Relaxed structures from a DFT study of the aqueous cleavage of the Si-O bond of Si(OH)2-O in the ring Si(OH)2O(SiH2O) (a cluster model of strained SiO2) by H3PO4; 3 further explicit waters

They can include metastable forms and fragments. Learned potentials proposed many of the starting structures.

The reactants' complex (13 H, 11 O, 1 P and 2 Si atoms, singlet), relaxed in B3LYP-D4 in a continuum of water:
27
pbc="F F F"
O -0.596 -1.884 -0.311
Si 0.26 -1.231 -1.515
O -0.433 0.076 -2.15
O 0.793 -2.289 -2.697
Si 2.407 -2.094 -2.244
O 1.872 -1.028 -1.045
O -1.301 1.308 2.13
P -1.158 2.121 0.807
O 0.35 2.466 0.577
O -1.867 3.505 1.078
O -1.818 1.489 -0.374
O 2.155 0.67 1.049
O 0.116 -0.8 2.254
O -3.012 -0.959 0.059
H -1.562 -1.612 -0.197
H -0.973 0.658 -1.545
H 3.227 -1.441 -3.276
H 3.013 -3.319 -1.7
H -0.76 0.424 2.195
H 1.058 1.754 0.758
H -1.517 4.02 1.828
H 3.034 0.997 1.293
H 2.272 0.08 0.266
H -0.117 -1.327 1.461
H 0.98 -0.394 2.021
H -3.653 -1.175 -0.635
H -2.77 -0.015 -0.089

The products' complex (13 H, 11 O, 1 P and 2 Si atoms, singlet), relaxed in B3LYP-D4 in a continuum of water:
27
pbc="F F F"
O 2.835 -0.284 -0.036
Si 1.613 0.312 -0.907
O 2.026 1.498 -1.947
O 0.903 -0.928 -1.665
Si -0.44 -1.478 -2.438
O -1.799 -1.117 -1.581
O 0.856 1.81 2.473
P -0.027 1.069 1.542
O -1.455 1.679 1.436
O -0.128 -0.433 1.988
O 0.507 1.071 0.057
O 3.533 1.264 2.025
O -2.645 1.376 -0.794
O -1.981 -2.003 0.96
H 3.189 0.265 0.721
H 2.674 1.313 -2.644
H -0.273 -2.938 -2.577
H -0.586 -0.794 -3.737
H -3.61 1.339 -0.708
H -1.909 -1.518 -0.679
H -0.844 -1.008 1.578
H 3.913 0.764 2.764
H 2.621 1.504 2.318
H -1.962 1.544 0.544
H -2.378 0.497 -1.16
H -2.855 -1.864 1.362
H -1.777 -2.943 1.102

An intermediate (13 H, 11 O, 1 P and 2 Si atoms, singlet), relaxed in B3LYP-D4 in a continuum of water:
27
pbc="F F F"
O 1.276 -0.398 -1.725
Si -0.208 -0.725 -1.028
O -0.387 -2.157 -0.183
O -1.521 0.376 -1.19
Si -2.123 -0.299 -2.605
O -0.912 -1.406 -2.563
O 0.316 0.072 0.446
P 0.698 0.803 1.707
O 1.862 1.79 1.436
O 1.158 -0.195 2.801
O -0.494 1.611 2.279
O -2.098 2.375 0.491
O 3.215 1.109 -0.587
O 0.144 -2.488 2.452
H 1.344 -0.669 -2.653
H -0.745 -2.884 -0.713
H -2.078 0.645 -3.743
H -3.486 -0.846 -2.436
H -0.692 -2.608 2.929
H 2.481 1.522 0.639
H -1.157 1.993 1.565
H -1.838 3.218 0.086
H -1.925 1.678 -0.199
H 3.971 0.542 -0.367
H 2.566 0.521 -1.056
H 0.732 -1.144 2.727
H -0.101 -2.436 1.49

An intermediate (13 H, 11 O, 1 P and 2 Si atoms, singlet), relaxed in B3LYP-D4 in a continuum of water:
27
pbc="F F F"
O 1.09 -0.406 -1.587
Si -0.446 -0.536 -0.983
O -0.013 -2.225 -0.3
O -1.094 0.969 -1.723
Si -2.284 0.142 -2.525
O -1.704 -1.274 -1.833
O -0.655 -0.056 0.595
P -0.072 0.769 1.797
O 1.269 1.415 1.295
O 0.072 -0.09 2.999
O -1.037 1.97 2.031
O -1.603 3.123 -0.181
O 2.978 -0.388 0.527
O 1.361 -2.28 1.893
H 1.242 0.389 -2.121
H 0.279 -2.908 -0.927
H -2.161 0.153 -3.995
H -3.656 0.473 -2.091
H 0.549 -2.299 0.55
H 2.004 0.751 1.048
H -1.272 2.496 1.174
H -0.985 3.839 -0.395
H -1.392 2.387 -0.816
H 2.675 -1.158 1.052
H 2.541 -0.513 -0.342
H 0.904 -1.628 2.479
H 1.406 -3.117 2.38

A reactant or product on its own (7 H, 8 O, 1 P and 2 Si atoms, singlet), relaxed in B3LYP-D4 in a continuum of water:
18
pbc="F F F"
O -0.545 1.966 -2.824
P -0.451 1.349 -1.494
O -1.763 0.632 -0.957
O -0.016 2.398 -0.409
O 0.567 0.156 -1.415
Si 0.726 -1.35 -0.733
O -0.12 -2.455 -1.56
O 2.264 -1.821 -0.906
O 0.259 -1.236 0.809
Si -0.249 -0.4 2.125
O 0.202 1.194 1.973
H -2.556 1.194 -0.89
H 0.063 2.034 0.52
H -1.088 -2.419 -1.574
H 2.98 -1.319 -0.487
H -1.72 -0.411 2.162
H 0.387 -0.983 3.32
H 1.059 1.471 2.341
